Relaxed structures from a DFT study of these cases:
- tricarbonyl(cycloheptatriene)molybdenum adsorbed on a full inhibitor layer of 3-hexyne (bound by hexyne → C6H9* + ½ H2; 3.3 per nm²) on bare Mo(110)
- the reaction Mo(cht)(CO)3 → Mo(cht)(CO)2* + CO* (Mo(cht)(CO)3 = tricarbonyl(cycloheptatriene)molybdenum) at a full inhibitor layer of 3-hexyne (bound by hexyne → C6H9* + ½ H2; 3.3 per nm²) on bare Mo(110)
- tricarbonyl(cycloheptatriene)molybdenum adsorbed on a full inhibitor layer of 3-hexyne (bound by hexyne → C6H9* + ½ H2; 3.3 per nm²), less one molecule per cell, on bare Mo(110)
- the reaction Mo(cht)(CO)3 → Mo(cht)(CO)2* + CO* (Mo(cht)(CO)3 = tricarbonyl(cycloheptatriene)molybdenum) at a full inhibitor layer of 3-hexyne (bound by hexyne → C6H9* + ½ H2; 3.3 per nm²), less one molecule per cell, on bare Mo(110)

They can include metastable forms and reference structures, such as a clean host or a free molecule. Learned potentials proposed many of the starting structures, and made any amorphous part.

A slab (C24H36Mo88), relaxed in r2SCAN+rVV10 with the first 44 atoms held:
148
Lattice="12.9631 0 0 -6.1003 11.8623 0 0 0 25" pbc="T T F"
Mo 6.482 0 6
Mo 9.15 0.539 6
Mo 11.819 1.078 6
Mo 1.525 1.618 6
Mo 4.194 2.157 6
Mo 6.863 2.696 6
Mo 9.532 3.235 6
Mo -0.762 3.774 6
Mo 1.906 4.314 6
Mo 4.575 4.853 6
Mo 7.244 5.392 6
Mo -3.05 5.931 6
Mo -0.381 6.47 6
Mo 2.288 7.01 6
Mo 4.957 7.549 6
Mo 7.625 8.088 6
Mo -2.669 8.627 6
Mo 0 9.166 6
Mo 2.669 9.706 6
Mo 5.338 10.245 6
Mo -4.957 10.784 6
Mo -2.288 11.323 6
Mo 0 0 8.223
Mo 2.669 0.539 8.223
Mo 5.338 1.078 8.223
Mo 8.007 1.618 8.223
Mo 10.676 2.157 8.223
Mo 0.381 2.696 8.223
Mo 3.05 3.235 8.223
Mo 5.719 3.774 8.223
Mo 8.388 4.314 8.223
Mo -1.906 4.853 8.223
Mo 0.763 5.392 8.223
Mo 3.431 5.931 8.223
Mo 6.1 6.47 8.223
Mo 8.769 7.01 8.223
Mo -1.525 7.549 8.223
Mo 1.144 8.088 8.223
Mo 3.813 8.627 8.223
Mo 6.482 9.166 8.223
Mo -3.813 9.706 8.223
Mo -1.144 10.245 8.223
Mo 1.525 10.784 8.223
Mo 4.194 11.323 8.223
Mo 9.156 0.534 10.436
Mo 11.823 1.068 10.4
Mo 6.866 2.707 10.404
Mo 1.896 4.329 10.423
Mo 7.636 8.059 10.441
Mo -2.692 8.654 10.424
Mo 0.029 9.192 10.436
Mo -2.287 11.343 10.436
Mo 1.516 1.632 10.463
Mo 4.199 2.151 10.461
Mo 9.525 3.232 10.48
Mo -0.762 3.774 10.478
Mo 4.561 4.848 10.476
Mo 7.236 5.401 10.482
Mo 9.908 5.927 10.51
Mo -0.385 6.464 10.465
Mo 2.273 7.005 10.465
Mo 4.951 7.541 10.488
Mo 2.67 9.699 10.474
Mo 5.352 10.244 10.481
Mo -4.951 10.775 10.472
Mo 0.384 11.86 10.45
Mo -1.497 7.729 12.496
Mo -3.786 9.756 12.543
Mo 2.683 0.54 12.643
Mo 5.306 1.064 12.577
Mo 7.977 1.508 12.611
Mo 10.698 2.148 12.606
Mo 0.347 2.739 12.596
Mo 5.716 3.747 12.608
Mo 6.51 9.109 12.616
Mo -1.119 10.265 12.586
Mo 1.508 10.732 12.642
Mo 4.242 11.266 12.627
Mo 0.065 0.039 12.688
Mo 3.01 3.179 12.664
Mo 8.372 4.197 12.683
Mo 0.634 5.506 12.701
Mo 3.457 5.909 12.654
Mo 6.132 6.411 12.665
Mo 8.834 6.975 12.689
Mo 1.242 8.139 12.69
Mo 3.826 8.618 12.682
Mo -2.018 4.794 12.837
C -0.939 6.317 14.043
C 9.023 2.547 14.128
C -2.36 6.562 14.108
C 5.845 10.764 14.13
C 4.074 4.26 14.153
C 5.05 5.287 14.209
C 4.929 9.687 14.223
C 10.01 3.539 14.348
C 0.371 6.708 14.584
H 0.468 7.847 14.587
C 8.366 1.452 14.827
C 3.495 3.158 14.891
C 6.818 11.479 14.915
H 8.754 7.29 14.961
H 9.062 0.69 15.172
H 4.233 2.437 15.249
H 1.479 3.783 15.333
H 6.179 6.766 15.274
C -3.195 6.957 15.304
H -4.836 9.798 15.254
H 12.567 0.536 15.376
H 6.464 2.328 15.358
C 5.568 5.875 15.509
H 3.884 8.276 15.466
H -2.376 8.951 15.518
C 4.502 9.175 15.591
H -0.703 2.56 15.682
C 7.206 1.644 15.774
C 2.301 3.246 15.807
C 10.459 3.735 15.795
H 7.239 4.538 15.781
C -5.137 10.728 15.753
H -1.95 4.669 15.897
H 9.554 6.083 15.925
C 0.867 6.255 15.945
H 2.799 10.469 15.889
H -4.232 11.317 15.925
H 6.712 0.686 15.962
H 1.946 2.24 16.047
H 1.957 6.169 15.965
H 4.714 6.254 16.082
C -2.587 8.075 16.141
H 5.398 8.858 16.138
H 10.844 1.638 16.205
H 0.446 5.284 16.205
C 11.349 2.602 16.286
H 9.569 3.807 16.433
C 6.393 4.921 16.357
C 3.728 10.205 16.402
H 4.318 11.115 16.537
H -1.645 7.743 16.582
H 7.529 2.053 16.742
H 5.792 4.069 16.682
H 0.572 6.965 16.727
H 7.413 10.457 16.735
H 2.537 3.757 16.751
H -3.26 8.376 16.946
H 6.777 5.428 17.245
H -1.327 2.755 17.329
H 3.473 9.813 17.389
